Relaxed structures from a DFT study of these cases:
- isopropoxodimethylaluminium adsorbed on a full inhibitor layer of aniline (bound by aniline → C6H6N* + ½ H2; 2.0 per nm²) on bare W(110)
- the reaction AlMe2(OiPr) → AlC4H10O* + CH3* (AlMe2(OiPr) = isopropoxodimethylaluminium) at a full inhibitor layer of aniline (bound by aniline → C6H6N* + ½ H2; 2.0 per nm²) on bare W(110)
- isopropoxodimethylaluminium adsorbed on a full inhibitor layer of aniline (bound by aniline → C6H6N* + ½ H2; 2.0 per nm²), less one molecule per cell, on bare W(110)
- the reaction AlMe2(OiPr) → AlC4H10O* + CH3* (AlMe2(OiPr) = isopropoxodimethylaluminium) at a full inhibitor layer of aniline (bound by aniline → C6H6N* + ½ H2; 2.0 per nm²), less one molecule per cell, on bare W(110)

They can include metastable forms and reference structures, such as a clean host or a free molecule. Learned potentials proposed many of the starting structures, and made any amorphous part.

A slab (AlC17H25N2OW84), relaxed in r2SCAN+rVV10 with the first 42 atoms held:
130
Lattice="12.9382 0 0 -5.9863 11.47 0 0 0 25" pbc="T T F"
W 3.862 0.273 6
W 11.586 0.819 6
W 6.373 1.365 6
W 1.159 1.912 6
W 8.883 2.458 6
W 3.669 3.004 6
W -1.545 3.55 6
W 6.179 4.096 6
W 0.965 4.643 6
W 8.69 5.189 6
W 3.476 5.735 6
W -1.738 6.281 6
W 5.986 6.827 6
W 0.772 7.374 6
W 8.497 7.92 6
W 3.283 8.466 6
W -1.931 9.012 6
W 5.793 9.558 6
W 0.579 10.104 6
W -4.635 10.651 6
W 3.09 11.197 6
W 0 0 8.235
W 7.724 0.546 8.235
W 2.51 1.092 8.235
W 10.235 1.639 8.235
W 5.021 2.185 8.235
W -0.193 2.731 8.235
W 7.531 3.277 8.235
W 2.317 3.823 8.235
W 10.042 4.37 8.235
W 4.828 4.916 8.235
W -0.386 5.462 8.235
W 7.338 6.008 8.235
W 2.124 6.554 8.235
W -3.09 7.101 8.235
W 4.635 7.647 8.235
W -0.579 8.193 8.235
W 7.145 8.739 8.235
W 1.931 9.285 8.235
W -3.283 9.832 8.235
W 4.441 10.378 8.235
W -0.772 10.924 8.235
W 6.383 1.345 10.439
W 8.874 2.477 10.448
W 0.955 4.624 10.424
W 3.864 0.283 10.476
W 11.593 0.826 10.481
W 1.169 1.906 10.505
W 3.683 3.013 10.51
W -1.571 3.538 10.473
W 6.178 4.075 10.458
W 8.696 5.207 10.466
W 3.465 5.729 10.478
W -1.741 6.291 10.469
W 5.966 6.819 10.482
W 0.771 7.386 10.455
W 8.485 7.925 10.462
W 3.293 8.477 10.479
W -1.939 8.999 10.482
W 5.792 9.576 10.499
W 0.575 10.081 10.472
W -4.63 10.653 10.484
W 3.098 11.209 10.48
W 7.502 3.254 12.525
W -0.403 5.439 12.549
W 7.691 0.527 12.611
W 7.343 5.941 12.616
W 2.096 6.593 12.612
W 7.186 8.661 12.637
W 1.966 9.294 12.617
W -3.239 9.88 12.637
W -0.745 10.882 12.588
W 2.556 1.062 12.716
W 10.159 1.661 12.692
W 5.029 2.131 12.686
W -0.185 2.739 12.746
W 2.218 3.935 12.721
W -3.14 7.09 12.687
W 4.694 7.634 12.663
W 4.467 10.372 12.708
W 10.092 4.426 12.762
W 4.941 4.871 12.789
W -0.543 8.191 12.777
W -5.958 11.462 12.755
C -4.067 8.612 14.301
N 3.763 1.849 14.408
N 9.986 3.062 14.442
C 2.664 5.442 14.57
C 4.047 6.051 14.557
C 10.977 2.094 14.717
C 3.798 3.258 14.652
H -3.587 7.643 14.68
H 7.833 8.564 14.728
C 5.507 11.117 14.735
C 10.49 0.72 14.781
C 2.547 3.986 14.831
Al -1.431 6.403 14.805
H 4.101 7.122 14.844
C 0.359 1.347 14.919
C -0.563 2.465 14.901
H 9.125 2.881 14.949
O -0.735 8.092 14.932
H -3.531 9.422 14.852
C 5.068 3.863 14.971
C 5.183 5.268 15.017
C 6.899 11.452 14.975
H 1.89 6.028 15.081
H 5.205 10.136 15.112
H 4.144 1.27 15.15
H 9.566 0.53 15.321
H 1.371 1.551 15.25
H 5.899 3.229 15.266
H 6.068 5.751 15.412
H 1.746 8.922 15.386
H -0.451 10.053 15.366
H -5.377 10.729 15.43
H -0.337 3.343 15.496
H 1.844 3.633 15.582
C -0.349 9.086 15.887
C 1.102 8.889 16.275
H -1.999 4.6 16.543
C -1.663 5.637 16.603
H 1.238 7.92 16.763
H -2.319 9.141 16.773
H 1.429 9.675 16.96
C -1.276 9.064 17.087
H -0.736 5.661 17.186
H -2.416 6.192 17.172
H -1.154 8.146 17.662
H -1.051 9.909 17.741
